Relaxed point defects in Ag2SnTe2Se (Cmc21)

Each is one defect in a periodic cell, named by the atoms that it adds and removes. Nearby atoms may have rearranged, and its site needn't be the most stable one. Unless it was free, the lattice is the bulk crystal's, which may come from another functional.

One Te vacancy (Ag16Se8Sn8Te15), loosely relaxed in r2SCAN+rVV10:
47
Lattice="0 -7.6246 7.2447 0 -7.6246 -7.2447 13.4554 0 0" pbc="T T T"
Se 13.351 -10.182 -4.615
Te 4.544 -10.076 -4.616
Se 6.848 -6.407 -4.623
Te 9.021 -10.081 -4.476
Te 11.415 -6.086 -4.414
Sn 0.596 -5.231 -3.797
Sn 6.766 -8.829 -3.628
Ag 11.304 -8.691 -3.642
Ag 8.957 -5.074 -3.602
Ag 2.135 -9.516 -3.508
Ag 5.205 -4.79 -3.426
Se 13.291 -5.027 -1.079
Se 13.303 -12.641 -0.958
Se 6.74 -8.866 -0.959
Se 6.727 -1.227 -1.009
Te 8.949 -12.807 -0.892
Te 2.229 -8.907 -0.887
Te 11.196 -8.941 -0.893
Te 4.35 -5.283 -0.908
Te 8.946 -5.148 -0.864
Te 11.178 -1.339 -0.896
Te 4.418 -12.676 -0.755
Te 2.265 -1.444 -0.824
Ag 2.042 -14.017 -0.668
Ag 4.687 -2.673 -0.114
Sn 13.401 -2.673 -0.056
Sn 6.683 -14.038 -0.042
Ag 8.873 -10.193 -0.037
Sn 13.432 -10.191 0.043
Sn 6.682 -6.412 -0.031
Ag 1.846 -6.299 0.007
Ag 8.832 -2.529 0.033
Ag 11.233 -14.056 0.14
Ag 4.588 -10.031 0.078
Ag 11.285 -6.372 0.085
Se 6.661 -6.343 2.643
Se 0.022 -10.259 2.653
Te 8.962 -10.101 2.71
Te 2.236 -6.225 2.731
Te 4.397 -10.03 2.806
Te 11.162 -6.338 2.816
Ag 11.352 -8.987 3.6
Sn 6.725 -8.797 3.56
Ag 8.81 -5.069 3.612
Sn 13.397 -5.002 3.605
Ag 1.987 -8.806 3.685
Ag 4.57 -5.001 3.726

One Se vacancy (Ag24Se11Sn12Te24), relaxed in r2SCAN+rVV10:
71
Lattice="13.4554 0 0 0 0 14.4894 -20.1832 -11.4368 -21.7341" pbc="T T T"
Se -13.417 -10.221 -19.09
Te -4.459 -10.068 -19.098
Te -8.856 -10.086 -19.038
Te -11.098 -8.929 -15.358
Te -15.791 -9.1 -15.305
Ag -5.568 -9.746 -14.67
Sn -13.403 -10.219 -14.563
Ag -8.406 -9.733 -14.489
Te -4.561 -9.964 -11.969
Se -13.434 -10.232 -11.866
Te -8.955 -10.062 -11.753
Se -6.779 -6.373 -11.762
Te -2.255 -6.271 -11.807
Te 2.225 -6.282 -11.775
Ag -15.596 -8.929 -10.958
Ag -11.343 -8.903 -10.849
Sn -6.74 -8.763 -10.777
Te -15.686 -8.927 -8.189
Se -0.028 -4.907 -8.213
Te -11.213 -8.885 -8.096
Se -6.738 -8.832 -8.149
Te -4.455 -5.123 -8.075
Te 4.446 -5.06 -8.054
Ag -18.017 -10.217 -7.359
Sn -13.451 -10.251 -7.289
Ag -8.897 -10.226 -7.307
Sn -6.741 -6.349 -7.157
Ag -2.087 -6.338 -7.175
Ag 2.062 -6.253 -7.18
Se 0.018 -2.55 -4.599
Se -6.733 -6.528 -4.549
Te -2.263 -6.336 -4.43
Te 2.287 -6.304 -4.439
Te -4.454 -2.567 -4.445
Te 4.444 -2.516 -4.449
Sn 0.005 -5.028 -3.659
Ag -15.573 -8.998 -3.56
Ag -11.227 -8.986 -3.633
Ag -4.68 -5.179 -3.513
Ag -8.756 -5.131 -3.518
Sn -6.638 -8.96 -3.251
Se -0.063 -5.052 -0.964
Se 6.753 -1.284 -0.978
Te 2.283 -1.415 -0.931
Te -4.721 -5.474 -0.777
Te -8.838 -5.333 -0.781
Te -2.361 -1.428 -0.85
Ag -2.207 -6.42 -0.11
Ag 2.121 -6.267 -0.07
Ag -4.697 -2.819 0.032
Ag 4.654 -2.654 0.017
Sn -0.026 -2.589 -0.017
Sn -6.85 -7.146 0.101
Se 0.009 -2.519 2.678
Te -4.448 -2.538 2.777
Te 4.441 -2.503 2.771
Sn -0.016 -4.988 3.584
Sn 6.735 -1.256 3.582
Ag -4.613 -5.165 3.667
Ag -8.904 -5.118 3.691
Ag 2.144 -1.168 3.677
Ag 11.306 -1.21 3.681
Se 6.746 -1.26 6.266
Te 2.17 -0.956 6.433
Te 11.219 -1.012 6.44
Sn -0.019 -2.441 7.206
Ag 8.946 -2.465 7.266
Ag 4.497 -2.374 7.262
Sn 6.735 -1.255 10.82
Ag 2.125 -1.09 10.797
Ag -2.112 -1.25 10.887

Sn in place of one Te atom (Ag16Se8Sn9Te15), loosely relaxed in r2SCAN+rVV10:
48
Lattice="0 -7.6246 7.2447 0 -7.6246 -7.2447 13.4554 0 0" pbc="T T T"
Sn 0.067 -7.228 -5.613
Se 13.401 -10.247 -4.738
Se 6.523 -6.456 -4.691
Te 4.6 -10.135 -4.578
Te 9.076 -10.157 -4.455
Te 11.229 -5.974 -4.077
Ag 11.394 -8.728 -3.795
Sn 0.54 -4.861 -3.694
Sn 6.828 -8.859 -3.637
Ag 8.402 -5.069 -3.585
Ag 2.146 -9.577 -3.534
Ag 5.255 -4.624 -3.251
Se 13.221 -4.993 -1.067
Te 11.361 -9.281 -1.04
Se 6.849 -1.251 -1.018
Te 8.997 -12.695 -0.938
Se 6.902 -8.852 -0.948
Te 2.296 -8.845 -0.921
Te 8.945 -5.049 -0.898
Te 2.487 -1.557 -0.895
Te 11.367 -1.085 -0.901
Te 4.55 -12.637 -0.832
Te 4.36 -5.4 -0.828
Ag 2.345 -14.162 -0.47
Ag 11.145 -6.674 -0.309
Sn 6.773 -14.04 -0.105
Se 0.209 -12.7 -0.079
Ag 4.897 -2.793 -0.082
Sn 0.086 -2.636 -0.11
Ag 4.683 -9.969 -0.036
Sn 6.752 -6.413 0.009
Ag 9.096 -2.414 0.033
Ag 8.997 -10.09 0.124
Ag 1.726 -6.276 0.069
Sn 0.159 -10.127 0.282
Ag 11.02 -13.92 0.399
Te 11.359 -6.1 2.395
Te 4.472 -9.996 2.715
Se 6.737 -6.324 2.682
Te 9.059 -10.114 2.839
Te 2.114 -6.089 2.755
Se 13.413 -9.949 2.863
Sn 6.775 -8.786 3.546
Ag 9.046 -5.288 3.537
Ag 11.2 -8.496 3.583
Ag 4.511 -5.116 3.649
Ag 2.155 -8.639 3.669
Sn 13.318 -4.883 4.036

Sn in place of one Te atom (Ag16Se8Sn9Te15, charge -2), loosely relaxed in r2SCAN+rVV10:
48
Lattice="0 -7.6246 7.2447 0 -7.6246 -7.2447 13.4554 0 0" pbc="T T T"
Sn 2.225 -5.767 -4.992
Se 0.23 -10.011 -4.774
Se 6.909 -6.45 -4.633
Te 4.461 -9.977 -4.441
Te 9.028 -10.406 -4.346
Te 11.138 -6.322 -4.105
Ag 2.192 -8.378 -3.988
Ag 11.422 -9.075 -3.723
Sn 6.854 -8.907 -3.638
Ag 8.833 -4.812 -3.644
Sn 13.377 -4.789 -3.576
Ag 4.986 -5.106 -3.518
Te 2.185 -8.902 -1.176
Te 4.773 -12.818 -1.101
Te 2.398 -1.616 -1.138
Te 11.318 -9.343 -0.947
Se 6.742 -8.926 -0.929
Te 8.981 -5.24 -0.898
Te 4.493 -5.142 -0.87
Se 13.292 -4.973 -0.925
Se 6.959 -1.324 -0.941
Te 11.212 -1.188 -0.934
Te 9.174 -12.8 -0.816
Ag 2.559 -14.272 -0.477
Ag 4.487 -10.182 -0.173
Ag 11.233 -6.733 -0.167
Sn 6.932 -14.166 -0.062
Ag 2.01 -6.352 -0.135
Sn 0.019 -2.504 -0.099
Sn 6.738 -6.468 0.036
Ag 8.874 -10.192 0.143
Ag 9.075 -2.669 0.141
Ag 4.834 -2.525 0.094
Se 0.404 -12.853 0.153
Sn 0.159 -10.223 0.285
Ag 11.406 -14.035 0.413
Te 3.517 -10.863 2.353
Te 11.485 -5.802 2.463
Se 6.734 -6.371 2.645
Te 2.168 -6.287 2.627
Se 12.82 -9.955 2.828
Te 8.63 -9.852 2.844
Ag 1.742 -8.885 3.407
Ag 4.517 -5.082 3.357
Sn 6.053 -8.893 3.598
Ag 10.724 -8.16 3.588
Ag 9.026 -5.596 3.7
Sn 0.195 -4.707 4.009

Te in place of one Sn atom (Ag16Se8Sn7Te17), relaxed in r2SCAN+rVV10:
48
Lattice="0 -7.6246 7.2447 0 -7.6246 -7.2447 13.4554 0 0" pbc="T T T"
Te 2.132 -6.194 -4.659
Se 0.004 -10.178 -4.583
Se 6.735 -6.346 -4.586
Te 11.345 -6.183 -4.591
Te 4.466 -10.052 -4.538
Te 8.998 -10.015 -4.542
Ag 2.132 -8.764 -3.709
Sn 6.724 -8.798 -3.66
Ag 11.357 -8.784 -3.68
Ag 8.931 -5.102 -3.662
Ag 4.529 -5.141 -3.645
Te 0.03 -4.737 -3.492
Se 0.001 -12.639 -1.043
Te 2.339 -8.996 -0.991
Se 6.714 -8.896 -0.994
Te 11.109 -8.932 -0.965
Te 2.214 -1.51 -0.978
Se 6.744 -1.248 -1.001
Te 9.007 -12.833 -0.869
Te 4.473 -5.151 -0.895
Te 8.974 -5.177 -0.91
Te 11.249 -1.469 -0.915
Te 4.448 -12.828 -0.822
Se 13.443 -5.304 -0.567
Ag 2.057 -14.145 -0.165
Sn 13.44 -10.125 -0.243
Ag 11.398 -14.088 -0.101
Sn 6.718 -6.438 -0.062
Sn 6.735 -14.067 -0.017
Ag 4.629 -10.217 0.042
Ag 8.828 -10.224 -0.024
Sn 0.005 -2.8 0.018
Ag 8.849 -2.567 -0.029
Ag 4.632 -2.533 -0.023
Ag 2.244 -6.477 0.063
Ag 11.201 -6.434 0.161
Se -0.001 -9.975 2.328
Se 6.713 -6.358 2.612
Te 8.975 -10.085 2.713
Te 4.464 -10.104 2.772
Te 2.319 -6.211 2.799
Te 11.133 -6.284 2.888
Ag 2.087 -8.843 3.52
Ag 11.36 -8.941 3.58
Sn 6.724 -8.807 3.571
Ag 8.78 -4.979 3.637
Sn 13.448 -5.022 3.554
Ag 4.67 -4.995 3.7

Ag in place of one Se atom (Ag17Se7Sn8Te16, atomic moments summing to 0.7 μB), relaxed in r2SCAN+rVV10:
48
Lattice="0 -7.6246 7.2447 0 -7.6246 -7.2447 13.4554 0 0" pbc="T T T"
Te 2.244 -6.241 -4.734
Te 11.214 -6.24 -4.651
Te 8.998 -10.063 -4.57
Se 6.721 -6.371 -4.618
Se 0.002 -10.099 -4.544
Te 4.484 -10.085 -4.548
Ag 2.174 -8.77 -3.765
Sn 6.74 -8.823 -3.687
Ag 11.31 -8.779 -3.697
Ag 4.539 -5.112 -3.703
Ag 8.887 -5.071 -3.724
Sn 0.031 -5.189 -3.442
Se 0.001 -12.64 -0.996
Te 2.166 -8.899 -1.005
Se 6.726 -8.852 -1.009
Te 8.974 -5.067 -0.962
Se 6.701 -1.166 -1.019
Te 9.019 -12.757 -0.874
Te 4.452 -12.702 -0.889
Te 11.29 -8.863 -0.945
Te 4.496 -5.07 -0.947
Te 2.096 -1.524 -0.884
Te 11.335 -1.506 -0.811
Ag 0.013 -5.744 -0.733
Ag 2.123 -14.112 -0.232
Ag 11.375 -14.095 -0.137
Sn 6.722 -13.976 -0.051
Ag 8.922 -10.094 -0.083
Sn 6.736 -6.39 -0.088
Ag 4.558 -2.451 -0.056
Ag 8.84 -2.439 -0.079
Ag 4.525 -10.061 -0.029
Sn 0.003 -10.234 0.058
Sn 13.449 -3.116 0.061
Ag 2.522 -6.541 0.248
Ag 10.95 -6.483 0.292
Se 6.738 -6.345 2.585
Se 13.444 -10.339 2.667
Te 4.47 -10.082 2.723
Te 9.002 -10.051 2.684
Te 2.246 -6.295 2.916
Te 11.196 -6.321 2.965
Sn 6.734 -8.798 3.538
Ag 2.057 -8.983 3.618
Ag 4.657 -5.036 3.618
Ag 8.803 -5 3.637
Sn 13.448 -4.89 3.608
Ag 11.393 -9.002 3.704

Ag in place of one Se atom (Ag17Se7Sn8Te16, charge -3), relaxed in r2SCAN+rVV10:
48
Lattice="0 -7.6246 7.2447 0 -7.6246 -7.2447 13.4554 0 0" pbc="T T T"
Te 2.198 -6.25 -4.837
Te 11.266 -6.199 -4.793
Te 4.552 -10.012 -4.622
Te 8.944 -10.03 -4.621
Se 0.006 -10.162 -4.53
Ag 2.192 -8.778 -3.8
Ag 11.284 -8.75 -3.828
Sn 6.749 -8.839 -3.513
Se 6.712 -6.272 -3.497
Sn 0.038 -5.146 -3.467
Ag 4.256 -5.059 -3.51
Ag 9.154 -5.017 -3.527
Te 4.593 -12.797 -1.031
Te 8.839 -12.697 -0.981
Te 2.246 -8.844 -1.022
Te 11.433 -8.666 -1.027
Se 13.427 -12.598 -0.924
Se 6.779 -9.006 -0.879
Te 2.036 -1.563 -0.856
Ag 13.308 -5.967 -0.801
Te 11.419 -1.539 -0.819
Sn 6.702 -6.368 -0.713
Te 4.342 -4.914 -0.715
Te 9.069 -4.922 -0.73
Ag 2.228 -14.055 -0.379
Ag 11.156 -14.046 -0.322
Ag 4.658 -2.179 -0.157
Ag 8.811 -2.191 -0.155
Ag 4.508 -10.237 -0.068
Ag 9.17 -10.095 -0.142
Sn 0.064 -10.165 0.037
Sn 13.449 -3.306 0.058
Ag 2.365 -6.516 0.339
Sn 6.731 -14.071 0.388
Ag 10.902 -6.5 0.519
Se 6.728 -6.432 2.19
Se 0.011 -10.282 2.644
Te 8.986 -10.097 2.63
Te 4.475 -10.116 2.684
Te 2.3 -6.25 3.023
Te 11.123 -6.287 3.18
Sn 6.732 -8.712 3.392
Ag 4.908 -5.016 3.484
Ag 8.509 -5.008 3.528
Ag 2.116 -8.967 3.639
Ag 11.336 -9.051 3.676
Sn 13.447 -4.921 3.677
Se 6.745 -8.633 6.008

One interstitial Sn atom (Ag16Se8Sn9Te16), relaxed in r2SCAN+rVV10:
49
Lattice="0 -7.6246 7.2447 0 -7.6246 -7.2447 13.4554 0 0" pbc="T T T"
Sn 4.494 -7.386 -5.788
Te 9.026 -9.902 -4.688
Se 0.122 -10.163 -4.559
Te 11.067 -6.319 -4.577
Te 1.971 -6.184 -4.558
Te 4.578 -10.267 -4.36
Ag 11.438 -8.905 -3.629
Ag 2.295 -8.789 -3.64
Sn 13.166 -4.859 -3.619
Se 6.541 -6.392 -3.474
Ag 8.854 -5.084 -3.52
Sn 6.846 -8.943 -3.373
Ag 4.214 -4.999 -3.432
Te 9.019 -12.781 -1.292
Te 4.711 -12.846 -1.026
Se 0.059 -12.598 -0.963
Te 2.298 -8.896 -0.891
Te 11.203 -8.914 -0.912
Se 13.345 -4.982 -0.943
Te 2.268 -1.332 -0.869
Se 6.783 -9.048 -0.766
Te 9.037 -5.096 -0.75
Te 11.225 -1.199 -0.81
Te 4.306 -4.963 -0.676
Sn 6.646 -6.424 -0.516
Ag 8.771 -2.414 -0.208
Ag 2.246 -13.852 -0.146
Ag 11.295 -13.745 -0.051
Ag 4.537 -10.31 -0.071
Ag 9.004 -10.387 -0.02
Sn 0.018 -10.134 -0.049
Ag 1.982 -6.323 0.004
Sn 13.427 -2.557 0.034
Ag 11.359 -6.39 0.115
Ag 4.743 -2.359 0.102
Sn 7.074 -14.097 0.17
Se 6.784 -6.489 2.276
Se 13.439 -10.064 2.63
Te 4.473 -10.159 2.664
Te 9.031 -10.175 2.703
Te 2.221 -6.301 2.734
Te 11.198 -6.267 2.829
Ag 8.764 -4.935 3.184
Sn 6.751 -8.832 3.396
Ag 4.737 -5.406 3.494
Ag 2.198 -8.917 3.603
Sn 0.009 -4.995 3.619
Ag 11.281 -8.891 3.691
Se 6.719 -8.761 6.014

One interstitial Sn atom (Ag16Se8Sn9Te16, charge +1, atomic moments summing to 0.7 μB), loosely relaxed in r2SCAN+rVV10:
49
Lattice="0 -7.6246 7.2447 0 -7.6246 -7.2447 13.4554 0 0" pbc="T T T"
Se 13.384 -10.192 -4.55
Se 6.755 -6.52 -4.599
Te 4.388 -10.211 -4.537
Te 8.974 -10.186 -4.493
Te 11.095 -6.407 -4.517
Te 2.202 -6.316 -4.446
Sn 6.674 -8.999 -3.681
Ag 4.762 -5.138 -3.666
Sn 13.293 -5.087 -3.676
Ag 2.107 -8.951 -3.638
Ag 8.807 -5.1 -3.647
Ag 11.27 -8.963 -3.517
Sn 2.615 -3.696 -2.347
Se 6.618 -9.001 -1.056
Se 13.332 -12.658 -0.99
Se 13.362 -5.063 -0.969
Te 4.442 -12.812 -0.854
Te 2.162 -8.974 -0.894
Te 9.017 -5.193 -0.929
Te 11.048 -1.378 -0.907
Te 8.957 -12.836 -0.802
Te 11.075 -8.938 -0.801
Te 4.591 -5.316 -0.832
Se 6.613 -1.342 -0.838
Te 2.107 -1.11 -0.677
Ag 2.079 -6.329 -0.092
Sn 6.693 -14.1 0
Ag 11.312 -14.068 0.008
Ag 4.48 -10.197 -0.04
Ag 8.722 -10.21 -0.019
Sn 13.346 -10.211 -0.034
Ag 4.393 -2.661 -0.047
Ag 8.755 -2.649 0.041
Sn 13.272 -2.6 0.035
Ag 2.026 -13.646 0.112
Sn 6.92 -6.631 0.147
Ag 11.288 -6.347 0.112
Se 0 -10.244 2.637
Te 8.937 -10.132 2.718
Te 2.217 -6.213 2.66
Te 4.443 -10.043 2.754
Te 11.165 -6.358 2.834
Se 6.734 -6.45 2.899
Ag 11.334 -9.009 3.612
Sn 13.403 -5.028 3.594
Ag 2.046 -8.696 3.727
Ag 4.582 -5.15 3.667
Ag 8.847 -5.118 3.717
Sn 6.765 -8.869 3.776

Se in place of one Te atom (Ag16Se9Sn8Te15, charge +2), loosely relaxed in r2SCAN+rVV10:
48
Lattice="0 -7.6246 7.2447 0 -7.6246 -7.2447 13.4554 0 0" pbc="T T T"
Se 1.182 -6.499 -4.697
Se 6.881 -6.48 -4.655
Te 11.876 -6.489 -4.702
Se 13.438 -10.223 -4.517
Te 8.962 -10.124 -4.544
Te 4.446 -10.045 -4.512
Ag 2.123 -8.809 -3.737
Ag 11.258 -8.966 -3.626
Sn 6.73 -8.867 -3.613
Ag 5.192 -4.91 -3.49
Ag 8.409 -4.773 -3.469
Sn 13.416 -4.532 -3.391
Se 0.019 -12.703 -1.036
Te 2.285 -8.945 -1.004
Se 6.716 -8.881 -0.953
Se 6.708 -1.26 -1.008
Te 8.945 -12.755 -0.869
Te 11.137 -8.941 -0.898
Te 4.446 -5.182 -0.906
Te 9.002 -5.209 -0.884
Te 11.189 -1.396 -0.864
Se 0.041 -5.1 -0.773
Te 2.252 -1.385 -0.835
Te 4.402 -12.764 -0.739
Sn 13.449 -10.206 -0.245
Sn 6.7 -14.076 -0.051
Ag 11.258 -13.975 -0.141
Ag 8.816 -10.16 0.023
Ag 4.58 -10.118 0.005
Sn 6.707 -6.434 -0.021
Ag 4.636 -2.581 0.001
Ag 8.803 -2.576 -0.044
Ag 2.131 -14.04 0.07
Ag 2.151 -6.429 0.068
Ag 11.351 -6.371 0.062
Sn 13.447 -2.611 0.093
Se 0.168 -10.001 2.425
Te 4.465 -10.118 2.742
Te 9.073 -9.997 2.733
Se 6.662 -6.366 2.654
Te 11.134 -6.322 2.788
Te 2.331 -6.2 2.767
Sn 6.734 -8.821 3.569
Ag 8.778 -5.08 3.637
Sn 13.432 -5.086 3.563
Ag 11.545 -8.922 3.672
Ag 2.205 -8.781 3.685
Ag 4.643 -4.97 3.779

Se in place of one Te atom (Ag16Se9Sn8Te15, charge -2), relaxed in r2SCAN+rVV10:
48
Lattice="0 -7.6246 7.2447 0 -7.6246 -7.2447 13.4554 0 0" pbc="T T T"
Se 2.071 -6.112 -4.781
Se 6.729 -6.367 -4.559
Te 11.44 -6.118 -4.645
Te 9.008 -10.059 -4.519
Se 0.034 -9.985 -4.471
Te 4.443 -10.012 -4.537
Ag 4.351 -5.363 -3.789
Sn 6.736 -8.824 -3.669
Ag 11.301 -8.64 -3.654
Ag 2.225 -8.457 -3.736
Ag 9.03 -5.227 -3.71
Sn 0.226 -4.934 -3.292
Se 0.003 -12.561 -1.32
Te 2.219 -8.862 -1
Se 6.696 -8.895 -0.991
Te 4.44 -5.138 -1.011
Te 2.175 -1.424 -0.977
Se 6.695 -1.215 -1.002
Te 9.002 -12.833 -0.868
Te 11.159 -8.906 -0.916
Te 8.945 -5.137 -0.938
Te 11.228 -1.414 -0.943
Te 4.41 -12.802 -0.743
Ag 1.88 -14.047 -0.16
Sn 13.441 -10.252 -0.177
Ag 11.553 -14.003 -0.148
Sn 6.68 -6.409 -0.111
Sn 6.72 -14.026 -0.001
Ag 8.869 -10.208 -0.032
Ag 4.479 -10.116 -0.004
Ag 4.564 -2.537 -0.045
Ag 8.836 -2.505 -0.023
Ag 2.347 -6.421 0.246
Se 13.39 -5.156 0.2
Sn 13.431 -2.606 0.154
Ag 11.004 -6.469 0.321
Se 0.057 -10.288 2.428
Se 6.632 -6.389 2.571
Te 8.964 -10.15 2.73
Te 4.468 -10.217 2.766
Te 2.416 -6.28 3.001
Sn 13.434 -4.989 3.016
Te 11.053 -6.389 3.081
Ag 11.462 -9.115 3.532
Ag 2.065 -8.969 3.478
Sn 6.702 -8.856 3.547
Ag 8.653 -5.004 3.646
Ag 4.74 -4.892 3.797

Se in place of one Te atom (Ag16Se9Sn8Te15, charge -1, atomic moments summing to 0.7 μB), relaxed in r2SCAN+rVV10:
48
Lattice="0 -7.6246 7.2447 0 -7.6246 -7.2447 13.4554 0 0" pbc="T T T"
Se 6.699 -6.358 -4.589
Te 11.242 -6.285 -4.597
Se 2.181 -6.207 -4.592
Se 0.017 -10.134 -4.498
Te 4.445 -10.066 -4.513
Te 8.961 -10.084 -4.537
Sn 6.713 -8.818 -3.668
Ag 2.151 -8.66 -3.73
Ag 4.451 -5.188 -3.688
Ag 8.906 -5.11 -3.668
Ag 11.307 -8.847 -3.625
Sn 0.089 -5.041 -3.594
Se 0.03 -12.617 -0.984
Te 2.28 -8.919 -0.99
Se 6.71 -8.866 -0.989
Se 6.697 -1.233 -0.994
Te 8.978 -12.802 -0.905
Te 11.12 -8.908 -0.895
Te 4.449 -5.151 -0.919
Te 8.995 -5.165 -0.902
Te 2.195 -1.351 -0.873
Te 11.222 -1.383 -0.916
Te 4.454 -12.756 -0.822
Se 0.019 -5.085 -0.729
Ag 11.383 -14 -0.091
Sn 13.441 -10.123 -0.118
Sn 6.716 -6.399 -0.071
Sn 6.718 -14.037 -0.021
Ag 8.82 -10.203 -0.003
Ag 4.578 -10.121 0.037
Ag 4.572 -2.539 -0.018
Ag 8.84 -2.533 -0.047
Ag 2.112 -14.013 0.052
Ag 2.155 -6.392 0.088
Ag 11.339 -6.351 0.112
Sn 13.436 -2.653 0.076
Se 0.034 -10.228 2.486
Se 6.669 -6.391 2.612
Te 8.975 -10.078 2.746
Te 4.415 -10.125 2.787
Te 2.275 -6.272 2.823
Te 11.175 -6.29 2.855
Ag 11.436 -8.966 3.575
Ag 2.024 -8.901 3.622
Sn 6.691 -8.847 3.572
Ag 8.763 -5.065 3.595
Sn 0 -4.987 3.611
Ag 4.619 -5.027 3.678

One interstitial Te atom (Ag16Se8Sn8Te17), loosely relaxed in r2SCAN+rVV10:
49
Lattice="0 -7.6246 7.2447 0 -7.6246 -7.2447 13.4554 0 0" pbc="T T T"
Te 1.365 -7.289 -5.959
Se 6.648 -6.368 -4.596
Te 4.48 -10.176 -4.49
Te 9.021 -9.971 -4.484
Te 11.22 -6.119 -4.529
Se 13.268 -10.229 -4.341
Ag 2.116 -8.911 -3.74
Sn 6.698 -8.825 -3.652
Te 2.154 -6.036 -3.603
Ag 8.79 -5.188 -3.584
Ag 11.309 -8.658 -3.527
Ag 4.748 -4.848 -3.497
Sn 13.176 -4.595 -3.303
Te 2.216 -2.273 -1.503
Te 2.149 -9.002 -0.952
Se 6.655 -8.923 -0.979
Se 6.823 -1.207 -0.969
Se 0.136 -12.719 -0.932
Te 9.029 -12.64 -0.861
Te 8.981 -5.209 -0.853
Te 4.525 -12.8 -0.832
Te 11.126 -8.853 -0.821
Te 11.191 -1.292 -0.822
Te 4.557 -5.068 -0.73
Se 13.19 -4.902 -0.632
Ag 2.03 -6.298 -0.376
Ag 11.368 -13.901 -0.052
Sn 13.332 -10.257 -0.066
Sn 6.843 -14.004 -0.024
Ag 4.453 -10.132 -0.032
Sn 6.746 -6.488 0
Ag 8.887 -2.603 0.029
Ag 4.628 -2.311 0.024
Ag 8.805 -10.066 0.104
Ag 11.237 -6.339 0.302
Sn 0.024 -2.369 0.262
Te 2.112 -5.866 2.44
Se 0.323 -10.037 2.52
Te 4.581 -9.947 2.705
Se 6.762 -6.338 2.67
Te 9.094 -10.171 2.823
Te 11.072 -6.504 2.995
Sn 6.892 -8.781 3.598
Ag 2.536 -8.217 3.601
Ag 8.849 -4.95 3.631
Ag 11.603 -9.192 3.723
Ag 4.553 -5.236 3.673
Sn 13.26 -5.055 3.717
Ag 3.118 -7.464 6.412

Ag in place of one Sn atom (Ag17Se8Sn7Te16, charge +1), loosely relaxed in r2SCAN+rVV10:
48
Lattice="0 -7.6246 7.2447 0 -7.6246 -7.2447 13.4554 0 0" pbc="T T T"
Te 1.34 -6.513 -4.807
Te 12.034 -6.53 -4.82
Se 6.623 -6.483 -4.634
Se 13.415 -10.283 -4.527
Te 4.474 -10.113 -4.511
Te 8.994 -10.078 -4.529
Ag 2.115 -8.88 -3.715
Sn 6.731 -8.892 -3.596
Ag 11.307 -8.871 -3.622
Ag 8.313 -4.907 -3.49
Ag 5.045 -4.826 -3.414
Ag 13.328 -4.46 -3.385
Se 0.001 -12.607 -1.038
Te 2.305 -8.967 -1.004
Se 6.721 -1.258 -1.011
Se 6.736 -8.865 -0.93
Te 11.19 -8.903 -0.908
Te 9.026 -5.182 -0.888
Se 13.401 -5.07 -0.895
Te 11.211 -1.379 -0.864
Te 4.455 -12.744 -0.808
Te 8.954 -12.706 -0.829
Te 4.377 -5.225 -0.835
Te 2.265 -1.436 -0.791
Ag 2.135 -14.027 -0.203
Ag 11.279 -13.969 -0.222
Sn 6.721 -14.071 -0.058
Sn 0.019 -10.137 -0.066
Ag 4.591 -10.108 0.025
Ag 1.96 -6.448 0.008
Sn 6.729 -6.399 -0.026
Ag 4.656 -2.608 -0.007
Ag 8.844 -2.556 -0.032
Ag 8.885 -10.092 0.062
Ag 11.384 -6.355 0.141
Sn 13.428 -2.733 0.076
Se 0.221 -9.975 2.478
Se 6.761 -6.393 2.66
Te 2.335 -6.203 2.72
Te 9.09 -10.107 2.791
Te 4.431 -10.04 2.756
Te 11.158 -6.376 2.862
Sn 6.772 -8.86 3.555
Sn 13.454 -5.096 3.574
Ag 11.586 -9.013 3.67
Ag 4.685 -5.061 3.708
Ag 8.857 -5.036 3.665
Ag 2.135 -8.705 3.775

Ag in place of one Sn atom (Ag17Se8Sn7Te16, atomic moments summing to 0.7 μB), loosely relaxed in r2SCAN+rVV10:
48
Lattice="0 -7.6246 7.2447 0 -7.6246 -7.2447 13.4554 0 0" pbc="T T T"
Te 1.385 -6.493 -4.721
Se 6.659 -6.479 -4.65
Te 12.037 -6.496 -4.724
Se 13.423 -10.284 -4.557
Te 4.477 -10.112 -4.503
Te 8.988 -10.079 -4.534
Ag 2.111 -8.923 -3.702
Sn 6.729 -8.881 -3.606
Ag 11.318 -8.902 -3.645
Ag 8.292 -4.857 -3.468
Ag 5.107 -4.81 -3.401
Ag 13.395 -4.436 -3.326
Se 0.008 -12.625 -1.051
Te 2.28 -8.972 -0.98
Se 6.724 -1.245 -1.008
Se 6.73 -8.88 -0.94
Te 11.176 -8.934 -0.922
Te 9.018 -5.194 -0.889
Se 13.406 -5.105 -0.858
Te 2.237 -1.438 -0.88
Te 11.215 -1.396 -0.866
Te 4.445 -12.755 -0.799
Te 8.988 -12.746 -0.827
Te 4.423 -5.188 -0.826
Ag 2.116 -14.048 -0.13
Sn 6.723 -14.048 -0.068
Ag 11.326 -13.988 -0.128
Sn 0.001 -10.156 -0.055
Ag 4.579 -10.121 0.015
Ag 8.871 -10.126 0.03
Ag 2.024 -6.431 -0.019
Sn 6.731 -6.42 -0.024
Sn 13.439 -2.741 0.035
Ag 8.831 -2.562 -0.034
Ag 4.631 -2.548 0.002
Ag 11.364 -6.393 0.107
Se 0.145 -9.97 2.481
Se 6.757 -6.382 2.658
Te 2.334 -6.177 2.703
Te 9.064 -10.084 2.76
Te 4.449 -10.047 2.75
Te 11.142 -6.355 2.83
Sn 6.763 -8.843 3.564
Sn 13.444 -5.092 3.564
Ag 11.51 -8.974 3.659
Ag 2.126 -8.716 3.658
Ag 4.678 -5.062 3.716
Ag 8.854 -5.035 3.672
